Relaxed structures: I4/mmm In(101) on Pmn21 Cu2MgSiS4(010)

15 cells of In(101) on 3 of Cu2MgSiS4(010), with [010] along [101]; the film is strained by −0.1% and −3.0% in the plane and +2.7% along its normal. The learned potential PET-MAD placed the film on the substrate, for up to three pairs of terminations. DFT then relaxed up to 6 Å on each side of the interface, with the rest of the substrate held and the rest of the film rigid, and the same atoms of each slab alone.

The interface (Cu36In75Mg18S72Si18), relaxed in r2SCAN+rVV10:
219
Lattice="6.1539 7.5068 0 -12.3078 7.5068 0 0 0 44.8" pbc="T T F"
S 0.742 1.722 6.968
S -5.412 5.784 6.97
S 0.742 5.784 6.97
S -5.412 9.229 6.968
S 0.742 9.229 6.968
S -5.412 13.29 6.97
Cu -3.332 5.642 7.691
Cu 2.821 5.642 7.691
Cu -9.486 9.366 7.686
Cu -3.332 9.366 7.686
Cu 2.822 9.366 7.686
Cu -3.332 13.149 7.691
S -8.265 7.505 7.876
S -2.111 7.505 7.876
S 4.043 7.505 7.876
Si -12.256 7.506 8.004
Si -6.102 7.506 8.004
Si 0.052 7.506 8.004
Mg -6.021 3.753 8.2
Mg 0.133 3.753 8.2
Mg -6.021 11.259 8.2
S -2.358 3.752 8.352
S -8.511 11.258 8.352
S -2.358 11.258 8.352
S -11.631 7.51 10.08
S -5.477 7.51 10.08
S 0.677 7.51 10.08
Mg -9.168 7.508 10.179
Mg -3.014 7.508 10.179
Mg 3.14 7.508 10.179
Si -3.032 3.755 10.391
Si -9.186 11.262 10.391
Si -3.032 11.262 10.391
S -5.166 3.755 10.494
S 0.988 3.755 10.494
S -5.166 11.262 10.494
Cu 0.01 1.832 11.259
Cu -6.145 5.68 11.256
Cu 0.008 5.68 11.256
Cu -6.144 9.339 11.259
Cu 0.01 9.339 11.259
Cu -6.145 13.187 11.256
S -2.263 2.024 11.385
S -8.418 5.487 11.384
S -2.264 5.487 11.384
S 3.89 5.487 11.384
S -8.417 9.531 11.385
S -2.263 9.531 11.385
S 0.801 1.72 13.429
S -5.353 5.787 13.429
S 0.801 5.787 13.429
S -5.353 9.226 13.429
S 0.801 9.226 13.429
S -5.353 13.294 13.429
Cu -3.085 1.895 13.532
Cu -3.085 5.612 13.532
Cu 3.069 5.612 13.532
Cu -9.239 9.402 13.532
Cu -3.085 9.402 13.532
Cu -3.085 13.119 13.532
S -8.243 7.507 14.346
S -2.09 7.507 14.346
S 4.064 7.507 14.346
Si -12.261 7.507 14.453
Si -6.107 7.507 14.453
Si 0.047 7.507 14.453
Mg -6.094 3.753 14.597
Mg 0.06 3.753 14.597
Mg -6.094 11.26 14.597
S -2.392 3.753 14.692
S -8.546 11.26 14.692
S -2.392 11.26 14.692
S -11.623 7.507 16.493
S -5.469 7.507 16.493
S 0.685 7.507 16.493
Mg -9.171 7.507 16.588
Mg -3.017 7.507 16.588
Mg 3.137 7.507 16.588
Si -3.03 3.753 16.732
Si -9.184 11.26 16.732
Si -3.03 11.26 16.732
S -5.167 3.753 16.838
S 0.987 3.753 16.838
S -5.166 11.26 16.838
Cu -0.008 1.858 17.653
Cu -6.162 5.648 17.653
Cu -0.008 5.648 17.653
Cu -6.162 9.365 17.653
Cu -0.008 9.365 17.653
Cu -6.162 13.155 17.653
S -2.276 2.034 17.755
S -8.43 5.473 17.755
S -2.276 5.473 17.755
S 3.878 5.473 17.755
S -8.43 9.54 17.755
S -2.276 9.54 17.755
S 0.785 1.727 19.822
S -5.361 5.782 19.81
S 0.777 5.795 19.826
S -5.361 9.227 19.812
S 0.78 9.22 19.823
S -5.366 13.284 19.826
Cu -3.096 5.643 19.898
Cu 3.04 5.619 19.898
Cu -9.257 9.387 19.9
Cu -3.096 9.381 19.903
Cu 3.044 9.394 19.901
Cu -3.099 13.115 19.907
S -8.247 7.502 20.693
S 4.047 7.505 20.701
Si -12.281 7.506 20.829
Si -6.11 7.503 20.833
S -2.116 7.509 20.768
Si 0.022 7.51 20.872
Mg -6.123 3.751 20.976
S -2.427 3.764 21.018
Mg 0.028 3.766 20.994
Mg -6.115 11.244 21.001
S -2.42 11.248 21.043
S -8.579 11.258 21.025
S -11.643 7.512 22.887
Mg -9.182 7.493 22.923
S -5.47 7.484 22.888
S 0.642 7.536 22.928
Mg 3.082 7.488 22.926
Mg -3.005 7.513 23.043
Si -3.036 3.783 23.063
Si -9.192 11.243 23.07
Si -3.004 11.26 23.101
S -5.187 3.77 23.231
S 0.967 3.834 23.258
S -5.162 11.162 23.259
Cu -0.049 1.925 23.914
Cu -6.183 13.08 23.871
S -2.297 2.025 24.038
S -8.467 5.487 24.102
S 3.878 5.461 24.075
S -8.447 9.523 24.071
S -2.293 5.442 24.151
Cu -6.156 5.649 24.208
S -2.218 9.576 24.163
Cu 0.007 5.699 24.294
Cu -6.14 9.281 24.256
Cu 0.106 9.447 24.406
In -5.951 7.404 26.273
In 2.066 9.53 26.31
In -0.148 7.516 26.376
In 0.484 1.642 26.55
In -5.579 13.537 26.489
In -6.068 4.342 26.625
In -5.85 10.456 26.719
In 0.613 4.656 26.792
In 3.676 4.681 26.854
In -8.802 9.143 27.045
In -2.754 10.463 26.998
In -3.104 7.361 27.119
In -2.462 4.343 27.188
In -8.775 6.1 27.229
In 4.046 7.636 27.423
In -0.608 8.928 29.148
In -5.919 6.94 29.335
In -4.818 4.012 29.544
In 0.658 6.105 29.506
In -4.965 12.477 29.476
In 0.157 0.473 29.584
In 1.954 3.157 29.591
In -6.958 10.028 29.656
In -1.216 3.317 29.802
In 2.533 8.647 29.817
In -3.81 9.304 29.809
In 4.084 5.561 29.871
In -2.541 6.312 29.906
In -9.054 7.597 29.917
In -1.774 11.876 29.886
In 0.142 2.216 32.442
In -3.14 2.716 32.442
In 2.193 4.718 32.442
In -1.089 5.219 32.442
In -4.371 5.719 32.442
In -7.653 6.22 32.442
In -10.935 6.72 32.442
In 4.244 7.22 32.442
In 0.962 7.721 32.442
In -2.32 8.221 32.442
In -5.602 8.722 32.442
In -8.884 9.222 32.442
In -0.269 10.724 32.442
In -3.551 11.224 32.442
In -6.833 11.725 32.442
In -1.65 1.556 35.141
In 0.402 4.058 35.141
In -2.88 4.559 35.141
In -6.162 5.059 35.141
In 2.453 6.56 35.141
In -0.829 7.061 35.141
In -4.111 7.561 35.141
In -7.393 8.062 35.141
In -10.675 8.562 35.141
In 1.222 9.563 35.141
In -2.06 10.064 35.141
In -5.342 10.564 35.141
In -8.624 11.065 35.141
In -3.291 13.066 35.141
In -6.573 13.567 35.141
In -0.148 0.42 37.883
In 1.903 2.923 37.883
In -1.379 3.423 37.883
In -4.661 3.924 37.883
In 3.954 5.425 37.883
In 0.672 5.925 37.883
In -2.61 6.426 37.883
In -5.892 6.926 37.883
In -9.174 7.427 37.883
In 2.723 8.428 37.883
In -0.559 8.928 37.883
In -3.841 9.428 37.883
In -7.123 9.929 37.883
In -1.789 11.931 37.883
In -5.072 12.431 37.883

The strained slab of I4/mmm In(101) alone (In75), relaxed in r2SCAN+rVV10:
75
Lattice="6.1539 7.5068 0 -12.3078 7.5068 0 0 0 24" pbc="T T F"
In -1.488 1.665 6.565
In 0.563 4.167 6.565
In -2.719 4.667 6.565
In -6.001 5.168 6.565
In -9.283 5.668 6.565
In 2.615 6.669 6.565
In -0.667 7.17 6.565
In -3.95 7.67 6.565
In -7.232 8.17 6.565
In -10.514 8.671 6.565
In 1.384 9.672 6.565
In -1.898 10.172 6.565
In -5.18 10.673 6.565
In -8.462 11.173 6.565
In -6.411 13.675 6.565
In 0.006 0.518 9.307
In 2.057 3.021 9.307
In -1.225 3.521 9.307
In -4.507 4.021 9.307
In 4.108 5.523 9.307
In 0.826 6.023 9.307
In -2.456 6.524 9.307
In -5.738 7.024 9.307
In -9.02 7.524 9.307
In 2.878 8.525 9.307
In -0.404 9.026 9.307
In -3.686 9.526 9.307
In -6.969 10.027 9.307
In -1.635 12.029 9.307
In -4.917 12.529 9.307
In 0.264 2.369 11.994
In -3.018 2.869 11.994
In 2.315 4.871 11.994
In -0.967 5.371 11.994
In -4.249 5.872 11.994
In -7.531 6.372 11.994
In -10.813 6.873 11.994
In 4.366 7.373 11.994
In 1.084 7.873 11.994
In -2.198 8.374 11.994
In -5.48 8.874 11.994
In -8.762 9.375 11.994
In -0.147 10.876 11.994
In -3.429 11.377 11.994
In -6.711 11.877 11.994
In -1.528 1.708 14.692
In 0.524 4.211 14.692
In -2.758 4.711 14.692
In -6.04 5.212 14.692
In -9.322 5.712 14.692
In 2.575 6.713 14.692
In -0.707 7.213 14.692
In -3.989 7.714 14.692
In -7.271 8.214 14.692
In -10.553 8.715 14.692
In 1.344 9.716 14.692
In -1.938 10.216 14.692
In -5.22 10.717 14.692
In -8.502 11.217 14.692
In -6.451 13.719 14.692
In -0.026 0.573 17.435
In 2.025 3.075 17.435
In -1.257 3.576 17.435
In -4.539 4.076 17.435
In 4.076 5.577 17.435
In 0.794 6.078 17.435
In -2.488 6.578 17.435
In -5.77 7.079 17.435
In -9.052 7.579 17.435
In 2.845 8.58 17.435
In -0.437 9.081 17.435
In -3.719 9.581 17.435
In -7.001 10.082 17.435
In -1.667 12.083 17.435
In -4.949 12.584 17.435
